Relaxed structures from a DFT study of the aqueous cleavage of the Si-N bond of Si(NH2)F2-N(SiH3)2 (a cluster model of silicon nitride) by acid hydrolysis with H3O⁺; 3 further explicit waters

They can include metastable forms and fragments. Learned potentials proposed many of the starting structures.

The reactants' complex (2 F, 17 H, 2 N, 4 O and 3 Si atoms, charge +1, singlet), relaxed in B3LYP-D4 in a continuum of water:
28
pbc="F F F"
N 2.146 -0.042 -0.134
Si 1.592 1.044 1.155
F 2.386 0.587 2.456
F 2.142 2.478 0.744
N -0.062 0.99 1.39
Si -0.781 0.015 2.69
Si -1.2 1.913 0.388
O 1.094 0.721 -2.535
O -1.46 -2.231 -0.554
O 1.101 -2.522 0.296
O -1.39 -0.47 -2.711
H 1.76 0.255 -1.085
H 1.79 -1.037 0.031
H -0.807 0.784 3.955
H 0.011 -1.221 2.86
H -2.163 -0.291 2.257
H -1.997 2.798 1.268
H -2.102 0.982 -0.321
H -0.405 2.706 -0.573
H 3.171 -0.091 -0.226
H 0.189 0.337 -2.626
H 0.147 -2.43 0.038
H -2.103 -1.885 0.084
H -1.528 -0.925 -3.557
H 1.091 -2.732 1.243
H 0.968 1.682 -2.576
H -1.474 -1.592 -1.304
H -2.115 0.174 -2.652

The products' complex (2 F, 17 H, 2 N, 4 O and 3 Si atoms, charge +1, singlet), relaxed in B3LYP-D4 in a continuum of water:
28
pbc="F F F"
N 0.289 -2.179 0.672
Si -0.703 -2.203 -0.989
F -1.04 -3.77 -0.661
F -1.587 -2.277 -2.423
N -0.711 1.444 0.588
Si -0.521 2.412 -0.949
Si -1.614 2.144 2.01
O 2.831 -0.166 -1.109
O 0.724 -1.845 -1.767
O 1.744 0.452 1.274
O -1.692 -1.031 -0.329
H 0.732 -1.276 0.9
H 1.043 -2.873 0.666
H 0.119 1.506 -1.919
H 0.324 3.569 -0.599
H -1.881 2.814 -1.355
H -1.483 1.16 3.101
H -3.009 2.322 1.566
H -0.956 3.428 2.318
H 2.126 -0.807 -1.356
H 2.276 0.297 0.449
H 2.334 0.88 1.912
H 0.655 -1.79 -2.733
H 3.65 -0.684 -1.088
H 0.263 1.152 0.907
H -1.149 0.523 0.326
H -0.312 -2.414 1.468
H -2.452 -0.789 -0.882

An intermediate (2 F, 17 H, 2 N, 4 O and 3 Si atoms, charge +1, singlet), relaxed in B3LYP-D4 in a continuum of water:
28
pbc="F F F"
N 2.018 0.231 -2.557
Si 1.015 0.435 -0.94
F 1.899 1.77 -0.63
F 1.636 -0.998 -0.446
N 0.214 0.637 0.822
Si -0.403 2.319 1.157
Si 1.256 0.021 2.189
O -1.898 -1.301 0.992
O -2.785 0.576 -0.747
O -0.31 -3.258 -0.043
O -0.358 0.49 -1.786
H 1.733 -0.604 -3.081
H 3.028 0.145 -2.393
H -1.556 2.171 2.067
H -0.786 2.945 -0.121
H 0.703 3.046 1.81
H 0.737 0.66 3.419
H 1.108 -1.442 2.255
H 2.641 0.448 1.922
H 1.891 1.028 -3.191
H -1.397 -2.079 0.639
H -2.705 -0.185 -0.125
H 0.496 -2.76 -0.258
H -3.467 0.325 -1.389
H -0.616 -3.611 -0.894
H -2.203 -1.549 1.877
H -0.612 -0.008 0.849
H -1.28 0.549 -1.397

An intermediate (2 F, 17 H, 2 N, 4 O and 3 Si atoms, charge +1, singlet), relaxed in B3LYP-D4 in a continuum of water:
28
pbc="F F F"
N -2.683 0.351 0.981
Si -0.89 -0.101 0.694
F -1.448 -1.403 -0.221
F -0.492 1.36 1.436
N -0.109 -1.081 1.875
Si -0.237 -2.829 1.766
Si 0.807 -0.313 3.162
O 1.67 1.641 -3.738
O 1.16 2.567 -1.188
O 0.091 -0.498 -3.005
O -0.14 0.487 -0.721
H -3.303 -0.468 0.988
H -3.039 0.97 0.238
H 0.411 -3.366 0.546
H -1.648 -3.281 1.807
H 0.459 -3.401 2.944
H -0.058 0.481 4.067
H 1.441 -1.389 3.961
H 1.884 0.556 2.631
H 1.346 2.189 -4.471
H 2.595 1.446 -3.961
H 0.69 0.187 -3.392
H 1.444 2.348 -2.11
H 1.978 2.655 -0.672
H 0.587 -1.332 -3.033
H -0.09 -0.02 -1.64
H -2.825 0.859 1.863
H 0.397 1.385 -0.806

An intermediate (2 F, 17 H, 2 N, 4 O and 3 Si atoms, charge +1, singlet), relaxed in B3LYP-D4 in a continuum of water:
28
pbc="F F F"
N 1.027 -0.92 0.966
Si 0.313 0.648 0.247
F -1.118 -0.26 -0.021
F 1.839 1.364 0.489
N -0.491 1.759 1.299
Si 0.439 3.027 2.078
Si -2.218 1.605 1.565
O 1.907 -2.657 -1.253
O -2.068 -1.957 -1.988
O 0.465 0.809 -1.422
O 0.272 -1.373 -2.815
H 1.376 -1.554 0.217
H 1.822 -0.744 1.591
H -0.5 3.822 2.906
H 1.068 3.95 1.103
H 1.484 2.486 2.98
H -2.633 2.718 2.453
H -2.575 0.334 2.241
H -2.995 1.722 0.308
H 0.332 -1.462 1.491
H 2.846 -2.584 -1.493
H 1.747 -3.607 -1.131
H -2.211 -2.877 -1.71
H -1.958 -1.447 -1.161
H 1.24 1.32 -1.706
H 0.338 -0.463 -2.365
H 0.926 -1.953 -2.297
H -0.674 -1.708 -2.571

An intermediate (2 F, 17 H, 2 N, 4 O and 3 Si atoms, charge +1, singlet), relaxed in B3LYP-D4 in a continuum of water:
28
pbc="F F F"
N -0.179 1.243 2.12
Si 0.304 0.457 0.436
F -0.771 -0.796 0.712
F 1.577 1.534 0.278
N -0.836 1.441 -0.521
Si -2.39 0.777 -0.923
Si -0.384 3.046 -1.007
O 1.192 -3.136 1.347
O 0.457 -3.016 -1.319
O 1.526 -0.609 1.382
O 0.956 -0.458 -1.095
H 0.277 0.795 2.921
H 0.064 2.239 2.165
H -3.245 0.544 0.272
H -3.106 1.735 -1.802
H -2.28 -0.509 -1.66
H 0.021 3.885 0.151
H -1.553 3.7 -1.645
H 0.73 3.063 -1.991
H -1.189 1.183 2.285
H 2.008 -3.641 1.498
H -0.47 -3.228 -1.523
H 0.955 -3.286 0.403
H 0.982 -3.471 -1.998
H 2.465 -0.397 1.256
H 1.417 -1.636 1.396
H 0.742 -1.441 -1.205
H 0.729 -0.02 -1.933
